Relaxed structures: amorphous As5Te58Se37

A learned potential made each cell by melting and quenching, and DFT then relaxed it at 0 K.

A cell of the glass, with its volume free (As4Se37Te58), relaxed in r2SCAN+rVV10:
99
Lattice="14.9596 0 0 0 14.9596 0 0 0 14.9596" pbc="T T T"
Te 3.434 12.829 0.023
Te 13.861 4.308 0.081
Te 1.344 1.261 0.247
Se 14.649 12.044 0.846
Te 1.892 10.716 0.905
Te 4.704 3.87 1.018
Se 6.332 0.19 1.143
Se 10.063 0.555 1.467
Te 7.498 12.887 1.616
Te 10.831 10.996 1.823
Se 2.439 14.377 1.769
Te 11.449 2.688 1.946
Se 9.219 4.256 1.861
Te 11.901 7.262 2.152
Te 13.927 0.748 2.573
Se 2.718 6.88 2.587
Te 13.659 5.119 2.695
Se 0.901 2.388 2.882
Te 7.036 7.222 3.076
Te 4.931 0.855 3.215
Te 4.695 5.436 3.488
Se 0.087 8.952 3.507
Te 8.891 9.772 3.523
Se 4.474 10.061 3.522
Te 11.733 12.707 3.789
Se 4.941 12.325 4.016
Se 0.774 11.074 4.277
Te 9.431 14.311 4.276
As 2.031 7.922 4.66
Se 7.513 3.887 4.764
As 6.03 8.794 4.965
Se 13.189 0.672 5.122
Te 6.877 1.4 5.117
Se 1.547 14.335 5.348
Se 11.205 3.825 5.373
Se 12.146 7.534 5.378
Te 2.139 1.88 5.476
Se 1.121 5.852 5.578
Te 10.516 9.449 5.823
Se 4.629 7.08 5.89
Te 13.658 2.974 5.969
Te 3.638 13.092 6.125
Te 14.306 11.574 6.353
Te 8.387 12.906 6.451
As 10.788 5.828 6.577
Te 6.74 4.91 7.038
Se 9.71 1.796 7.406
As 0.623 6.673 7.809
Se 3.003 1.54 8.047
Se 12.805 13.829 8.388
Te 3.2 4.052 8.454
Se 0.728 11.185 8.488
Te 14.837 0.288 8.625
Te 12.456 5.525 8.569
Se 2.864 7.439 8.607
Te 5.386 9.87 8.622
Te 8.426 14.788 8.608
Te 8.764 3.8 8.68
Te 11.958 9.677 8.774
Se 0.679 4.495 8.886
Te 7.797 8.42 8.98
Te 5.922 12.484 9.149
Te 1.915 13.342 9.182
Te 9.887 11.425 9.41
Se 6.782 6.272 9.865
Te 5.783 1.377 10.13
Te 10.892 7.332 10.06
Te 12.215 2.142 10.313
Se 14.613 8.407 10.365
Te 11.513 14.388 10.713
Te 2.029 7.808 11.066
Se 8.126 1.791 11.231
Te 3.695 4.852 11.61
Te 3.272 10.935 11.637
Se 4.949 12.854 11.572
Te 1.455 2.191 11.814
Te 14.166 11.464 11.769
Se 10.18 5.074 11.851
Se 4.549 2.4 12.124
Te 9.81 11.169 12.133
Se 13.876 2.546 12.248
Te 8.643 8.564 12.274
Te 13.967 14.155 12.263
Se 5.078 9.226 12.397
Te 13.143 7.428 12.478
Te 7.609 5.437 12.567
Te 7.831 14.692 12.864
Se 1.814 14.798 12.938
Te 10.481 2.7 12.96
Te 4.806 5.898 14.042
Te 10.353 14.591 14.009
Se 0.167 7.731 14.133
Se 0.991 5.506 14.193
Te 13.234 10.627 14.267
Te 8.214 3.352 14.702
Se 11.4 6.476 14.65
Se 7.128 11.254 14.663
Te 9.457 8.263 14.921
Te 5.26 9.418 14.925

A cell of the glass, with its volume free (As6Se37Te58), relaxed in r2SCAN+rVV10:
101
Lattice="15.0887 0 0 0 15.0887 0 0 0 15.0887" pbc="T T T"
Se 8.39 2.929 0.212
Te 10.447 7.943 0.202
Te 0.116 9.666 0.153
Te 3.139 14.257 0.253
Te 14.663 12.445 0.357
Te 9.481 13.981 0.415
Te 1.354 6.696 0.481
As 6.987 6.751 0.869
Te 10.567 3.155 1.731
Se 14.276 2.149 1.927
Te 5.212 3.856 2.011
Se 12.047 7.021 1.989
Te 11.76 14.07 2.132
Se 8.281 8.213 2.187
Te 6.957 14.735 2.227
Se 5.298 6.377 2.615
Se 0.208 6.034 2.662
Te 5.604 9.683 2.722
Se 2.967 9.913 2.714
As 2.645 12.271 2.87
Se 0.221 12.032 2.967
Se 0.708 0.871 3.148
Se 9.135 4.713 3.129
Se 2.984 3.315 3.324
Te 12.758 9.105 3.282
Se 4.714 0.414 3.403
Te 8.217 12.782 3.766
Te 13.07 3.332 3.867
Te 2.053 5.422 4.317
Te 14.205 14.285 4.3
Te 10.347 14.585 4.488
As 8.624 2.95 4.663
Se 10.654 9.527 4.66
Se 2.977 12.846 5.196
Se 12.664 1.238 5.306
Se 5.928 9.976 5.266
Se 6.422 3.754 5.394
Te 4.321 7.908 5.513
Te 5.455 1.38 5.675
Te 0.041 8.191 5.837
Se 8.003 6.669 5.864
Te 10.57 6.363 5.983
Se 12.956 11.773 6.348
Se 2.003 11.073 6.408
Te 6.559 13.129 6.538
Se 13.953 6.047 6.602
Te 10.291 3.692 6.676
Te 11.526 9.647 7.308
Te 8.921 11.199 7.258
Te 7.98 0.266 7.637
Te 1.168 15.071 7.738
Te 15.023 11.956 7.771
Te 1.415 2.746 8.034
Se 13.976 2.967 8.133
Te 4.066 7.045 8.073
Te 1.46 8.392 8.287
Te 7.324 6.414 8.376
Te 4.862 10.366 8.593
Se 4.894 12.945 8.561
As 7.389 3.72 8.711
Te 14.267 6.792 9.193
Te 4.539 1.104 9.405
Te 7.454 10.114 9.444
Se 5.094 3.581 9.489
Te 11.62 5.55 9.849
Te 10.214 8.094 9.764
Se 2.075 13.884 9.845
Te 8.523 14.188 10.032
Te 11.212 1.246 10.126
Se 11.967 9.907 10.079
Te 13.277 3.015 10.694
Se 13.315 13.15 10.685
Se 8.487 3.553 10.885
Se 6.099 6.447 11.218
Te 6.134 0.087 11.516
Te 1.522 3.642 11.49
Te 2.8 6.087 11.72
Te 2.105 9.996 11.731
Te 0.445 7.72 11.949
Te 5.071 12.613 11.88
Te 0.789 14.876 11.88
Te 9.855 11.156 12.127
Te 11.791 14.564 12.343
As 10.825 5.793 12.439
As 7.341 4.942 12.535
Te 14.013 11.414 12.528
Te 7.188 8.783 12.925
Se 5.675 3.203 13.053
Se 12.108 7.685 13.165
Te 2.916 0.944 13.286
Se 11.935 3.852 13.288
Se 13.413 0.649 13.708
Te 9.176 1.071 13.792
Se 11.815 11.601 13.836
Se 0.63 3.281 13.911
Te 14.164 5.288 14.194
Se 2.469 10.071 14.289
Te 8.211 11.06 14.385
Te 4.147 4.516 14.569
Te 5.586 12.948 14.598
Se 5.473 8.228 14.72

A cell of the glass, with its volume free (As4Se37Te58), relaxed in r2SCAN+rVV10:
99
Lattice="14.9084 0 0 0 14.9084 0 0 0 14.9084" pbc="T T T"
Se 7.283 0.45 0.026
Se 12.108 14.553 0.007
Se 3.063 0.851 0.407
Se 4.613 2.618 0.415
Te 10.898 4.72 0.594
Te 14.596 14.693 0.583
Se 1.382 9.101 0.738
Te 9.118 8.547 0.891
Te 8.969 2.363 1.019
Se 4.193 13.838 1.132
Se 11.629 8.943 1.251
Se 11.472 12.657 1.299
Te 5.945 10.673 1.574
Te 2.997 7.373 1.859
Te 0.028 10.502 2.491
Se 13.425 5.933 2.593
Se 8.581 10.811 2.732
Se 13.586 1.985 3.103
Te 6.981 5.493 3.155
Te 4.287 4.812 3.293
Se 1.877 2.01 3.48
Te 5.155 8.777 3.485
Te 11.112 13.791 3.577
Se 11.38 2.729 3.704
Te 8.06 3.021 3.68
Se 0.573 5.241 3.66
Te 7.172 14.09 3.744
Te 1.742 14.079 3.838
Te 2.162 11.093 4.11
Se 11.759 6.022 4.225
Se 5.359 0.927 4.252
As 0.124 3.026 4.685
Te 7.695 9.956 4.904
Te 13.239 12.449 4.865
Se 11.933 8.188 5.209
Te 14.804 7.93 5.369
Te 3.831 14.311 5.639
Te 3.235 5.388 5.91
Se 2.575 7.784 6.016
Te 9.092 7.526 6.099
Te 11.67 2.539 6.217
Se 7.476 13.614 6.252
Te 4.793 10.934 6.493
Te 14.794 14.381 6.451
Se 11.091 0.023 6.585
Te 6.346 6.802 6.585
Te 10.935 11.419 6.668
Te 0.136 10.521 6.775
Te 8.453 0.89 7.143
Te 9.728 4.978 7.479
Te 2.081 1.684 7.648
Te 13.9 6.451 7.55
Se 6.148 2.277 7.804
Se 5.672 8.826 7.968
Te 12.898 10.498 8.474
Te 3.213 11.813 8.542
Se 1.181 5.645 8.596
Te 9.121 10.335 8.58
Te 13.032 14.703 8.718
Te 3.922 0.735 9.459
Te 0.567 3.235 9.458
Te 11.928 3.245 9.465
Se 9.092 6.186 9.654
Te 6.766 13.665 9.724
Se 11.124 7.373 9.892
Te 7.095 3.295 10.01
Se 4.511 4.756 10.067
Te 3.441 8.31 10.079
Te 9.234 12.542 10.233
Te 9.563 1.822 10.421
Te 5.151 11.475 10.525
Se 14.78 0.6 10.666
As 5.516 6.892 11.017
Te 12.418 5.463 11.066
Te 14.581 8.562 11.08
Te 0.779 11.117 11.157
Te 2.054 14.374 11.305
Se 8.791 9.052 11.788
Se 3.622 3.629 11.904
As 13.776 12.587 12.304
Te 2.189 7.673 12.516
Se 11.985 11.034 12.676
Se 12.537 2.394 12.87
Te 5.7 2.306 12.982
Se 7.276 10.368 12.973
Te 9.947 3.32 13.072
Se 4.75 6.812 13.223
Te 7.434 5.025 13.298
Te 9.514 7.049 13.364
Te 8.911 14.089 13.425
Te 4.665 12.887 13.647
Se 0.902 2.564 13.844
Te 12.791 8.883 13.809
Te 1.629 4.924 14.037
Se 0.363 12.571 14.188
Se 14.07 5.714 14.31
Se 8.696 11.706 14.382
Te 3.833 10.4 14.485
As 13.275 3.454 14.867

A cell of the glass, with its volume free (As6Se37Te58), relaxed in r2SCAN+rVV10:
101
Lattice="15.0202 0 0 0 15.0202 0 0 0 15.0202" pbc="T T T"
Te 2.269 8.24 0.122
Te 7.185 3.93 0.445
Te 8.221 0.104 0.538
Te 8.049 12.203 0.557
Se 11.557 8.628 0.681
Se 10.86 2.721 0.841
Te 12.282 11.163 0.754
Se 4.066 11.587 0.818
Te 9.702 5.041 0.882
Te 12.722 14.54 0.99
Te 9.057 8.57 1.173
Te 14.275 5.047 1.353
Se 5.057 5.413 1.836
Te 6.566 1.608 2.479
Te 1.544 14.267 2.488
Se 12.093 5.651 2.719
Te 2.623 5.924 2.845
Te 14.294 0.879 2.898
Te 0.252 11.001 2.93
Se 14.546 8.551 3.017
Te 2.751 2.941 3.163
Se 5.498 9.082 3.397
Se 9.34 12.258 3.361
As 12.135 3.265 3.461
Te 2.965 8.745 3.468
Te 9.954 14.828 3.579
Se 5.952 14.448 3.726
Te 8.896 8.628 3.965
Se 9.901 2.879 4.184
Te 6.227 5.504 4.37
Te 11.151 10.514 4.406
Te 13.322 12.562 4.565
Te 5.285 2.884 4.938
Te 5.635 11.146 4.913
Te 1.94 13.39 5.035
Te 0.94 2.6 5.185
Te 14.799 7.487 5.377
Se 13.01 3.508 5.795
As 7.213 14.571 5.784
Te 11.524 14.731 5.894
Se 2.395 5.148 6.08
Se 7.44 1.89 6.341
Te 3.196 0.426 6.398
Te 9.619 6.398 6.677
Se 3.54 7.19 6.721
Te 12.647 8.702 6.652
Se 2.733 10.3 6.687
Se 8.579 10.268 6.735
Te 10.619 3.35 6.803
Se 6.229 10.061 7.121
Se 5.234 13.924 7.055
Te 7.045 5.761 7.201
Te 13.804 11.427 7.192
As 1.599 8.339 7.425
Se 10.054 13.613 7.63
Se 14.753 13.905 8.107
As 13.746 5.347 8.244
Se 3.853 3.075 8.528
As 2.207 4.786 8.509
Te 9.588 8.679 8.497
Se 0.2 3.477 8.705
Te 2.732 11.875 8.749
Se 11.862 4.219 9.218
Te 10.892 0.263 9.454
Te 8.592 2.179 9.814
Se 6.665 13.289 9.871
Se 14.381 6.967 10.017
Te 14.843 10.577 10.024
Te 4.566 10.448 10.314
Se 9.292 11.521 10.344
Te 5.215 0.376 10.353
Se 14.744 13.216 10.352
Te 6.566 4.589 10.498
Te 10.409 6.398 10.759
Te 3.138 8.171 10.79
Te 11.668 12.422 10.837
Se 2.974 14.281 10.794
Te 3.864 3.362 11.194
Se 12.757 10.122 11.487
Te 1.427 1.667 11.604
As 8.148 13.124 11.778
Te 12.922 6.267 11.977
Se 9.214 2.236 12.33
Te 7.192 8.262 12.307
Te 11.566 1.219 12.423
Se 9.716 8.311 12.496
Te 1.302 9.082 12.66
Se 0.583 3.897 12.763
Se 6.92 5.769 12.774
Te 6.425 0.516 13.195
Se 6.816 11.75 13.271
Te 0.605 12.536 13.611
Te 3.392 12.778 13.599
Te 14.626 0.111 13.999
Te 10.553 12.211 13.96
Te 12.786 3.21 14.159
Te 4.215 3.667 14.295
Te 3.963 0.701 14.377
Se 14.423 6.961 14.832
Se 1.606 3.584 14.873
Se 4.544 9.481 14.91

A cell of the glass, with its volume free (As4Se37Te58), relaxed in r2SCAN+rVV10:
99
Lattice="15.0053 0 0 0 15.0053 0 0 0 15.0053" pbc="T T T"
Te 13.44 2.574 0.064
Se 6.914 3.025 0.317
Te 13.474 11.048 0.273
Te 1.093 8.915 0.729
Te 4.988 10.105 0.726
Te 7.046 13.903 0.737
Se 5.891 5.923 1.011
Te 0.914 14.338 0.999
Se 2.394 6.787 1.134
Te 13.573 6.476 1.222
Te 1.539 3.299 1.284
Te 9.253 3.653 1.281
Te 13.417 0.308 1.669
Te 9.801 7.895 1.745
Te 9.723 14.372 1.669
Te 2.658 10.708 2.162
Te 6.204 8.09 2.425
Te 12.206 4.512 2.562
Te 6.985 11.511 2.838
Te 14.041 11.779 2.927
Te 5.063 1.351 3.121
Te 10.114 10.404 3.116
Te 9.645 1.659 3.206
Te 1.06 5.791 3.255
Te 1.793 1.665 3.554
Se 4.752 4.329 3.664
Te 4.483 13.585 3.72
Te 13.113 9.213 3.899
Se 14.349 2.031 4.345
Te 11.475 6.282 4.644
Se 7.978 13.044 4.722
Te 11.584 13.373 4.82
Te 2.047 7.857 5.013
Te 5.175 6.706 5.239
Te 8.921 9.011 5.247
Te 8.492 4.252 5.327
Te 2.162 13.774 5.319
As 4.705 2.71 5.375
Te 0 4.153 5.74
Se 14.724 8.672 5.831
Se 13.705 12.618 6.031
Se 5.553 9.265 6.211
Te 6.021 13.092 6.347
Se 6.941 2.602 6.441
Se 12.668 4.788 6.47
Se 8.274 6.23 6.988
Se 10.247 13.95 6.978
Te 3.256 9.817 7.072
Se 4.704 5.339 7.483
Te 11.453 1.117 7.634
Te 10.14 9.865 7.572
Te 11.809 7.701 7.728
Se 3.002 13.688 7.738
Se 2.664 6.079 8.337
As 12.87 12.43 8.342
Se 3.859 0.806 8.365
Se 7.03 11.655 8.381
Se 10.031 5.991 8.562
Te 13.706 14.972 8.705
Te 1.638 2.103 8.785
Se 13.73 3.029 8.916
Se 0.098 11.702 8.994
Se 3.125 8.258 9.178
Se 14.696 9.554 9.925
Te 7.107 4.713 10.005
Te 6.351 13.417 10.087
Te 8.387 0.197 10.185
Se 5.376 2.888 10.503
Te 7.532 8.939 10.473
Te 10.212 12.548 10.64
Se 11.287 10.183 10.734
Se 14.576 6.31 10.776
Se 3.379 10.934 10.765
Se 1.028 1.026 11.053
Te 2.235 13.689 11.109
As 13.378 3.125 11.258
Te 12.174 5.531 11.349
Se 11.682 1.43 11.436
Se 3.59 3.995 11.585
Se 9.702 8.607 11.66
Te 9.059 4.042 11.849
Se 14.97 9.978 12.198
Te 3.041 7.475 12.335
Te 6.403 10.82 12.339
Te 4.488 14.774 12.606
As 2.395 10.055 12.73
Te 0.719 6.28 13.136
Te 10.523 13.59 13.266
Se 8.869 6.031 13.536
Te 6.378 6.603 13.622
Te 7.296 1.002 13.809
Se 4.011 3.611 13.838
Te 0.176 12.821 13.787
Te 10.93 2.221 13.85
Se 7.856 10.277 14.3
Se 2.583 1.768 14.447
Te 10.499 11.208 14.526
Te 4.101 13.033 14.721
Se 11.57 7.66 14.976

A cell of the glass, with its volume free (As6Se37Te58), relaxed in r2SCAN+rVV10:
101
Lattice="14.9784 0 0 0 14.9784 0 0 0 14.9784" pbc="T T T"
Te 8.176 4.024 0.126
Te 7.133 0.419 0.315
Te 7.135 11.196 0.317
Te 11.598 2.367 0.369
Te 9.857 10.49 0.351
Te 4.745 7.853 1.151
Te 10.692 5.947 1.437
Se 13.678 8.736 1.507
Se 4.529 0.842 1.688
Se 6.361 4.918 1.711
Te 13.242 11.271 1.668
Se 1.277 14.306 1.767
Te 8.665 7.786 2.04
Te 13.616 2.121 2.179
Te 0.369 5.165 2.185
Te 5.981 9.924 2.523
Se 3.415 2.678 2.635
Se 9.59 2.189 2.726
Se 8.769 13.713 2.721
Te 13.816 14.42 2.885
Te 2.28 10.676 3.155
Te 10.096 9.77 3.398
Te 1.317 7.225 3.744
Te 2.461 13.343 3.778
Te 6.431 3.932 4.121
Te 10.589 4.249 4.131
As 9.377 0.424 4.358
Te 3.734 5.878 4.377
Se 2.176 1.858 4.521
Te 7.588 12.416 4.602
Se 11.586 14.629 4.854
Se 11.897 6.762 5.042
Te 5.603 14.306 5.037
Te 14.038 9.289 5.243
Te 7.965 5.98 5.253
Se 12.632 11.436 5.265
Te 12.629 2.251 5.833
Te 5.711 7.825 5.793
Te 1.764 10.029 5.848
Te 10.059 8.341 5.903
Se 14.262 4.305 6.229
Te 14.73 0.338 6.392
Se 7.327 9.857 6.544
Te 3.503 2.471 6.649
Se 6.646 0.684 6.987
Te 2.975 5.156 7.052
Se 4.283 11.546 7.215
Te 12.748 5.783 7.634
Se 10.485 0.125 7.916
Te 12.098 11.829 7.86
Te 2.828 13.589 7.895
Se 9.391 4.054 7.959
Te 0.044 12.55 8.109
Te 12.679 8.993 8.24
Se 7.243 3.285 8.344
As 6.695 13.734 8.485
Se 1.91 8.789 8.595
Te 0.82 1.406 8.729
As 8.449 9.933 8.68
Te 10.971 2.363 9.23
Te 4.447 9.989 9.267
Se 7.999 7.691 9.484
Te 9.143 13.761 9.556
Te 0.274 10.15 10.02
Te 1.903 4.308 10.115
Se 13.729 5.008 10.098
Se 6.887 11.11 10.065
Se 13.857 0.871 10.366
Se 5.845 14.698 10.509
Te 4.283 2.897 10.607
Te 6.393 4.664 10.567
Te 11.299 8.61 10.664
As 3.853 13.24 10.785
Se 12.16 12.588 10.868
As 14.443 13.608 11.079
Se 14.379 6.977 11.163
Se 9.69 1.761 11.298
Se 2.355 14.934 11.549
Te 2.226 6.693 11.613
As 7.939 8.592 11.765
Se 1.695 11.097 11.907
Se 5.551 8.701 12.123
Te 10.59 4.145 12.375
Te 12.723 10.354 12.414
Te 4.942 6.269 12.774
Se 5.194 12.625 12.861
Se 8.174 6.571 13.028
Se 12.841 3.273 13.158
Te 8.617 13.839 13.42
Te 10.827 6.983 13.643
Se 6.739 2.401 13.712
Te 14.16 14.306 13.731
Te 3.542 0.445 14.002
Te 13.772 7.865 14.019
Se 1.689 2.161 14.276
Te 14.888 11.72 14.324
Se 3.084 4.105 14.508
Te 2.878 9.237 14.512
Te 3.616 11.892 14.705
Se 1.277 5.607 14.769
Te 10.805 13.144 14.886
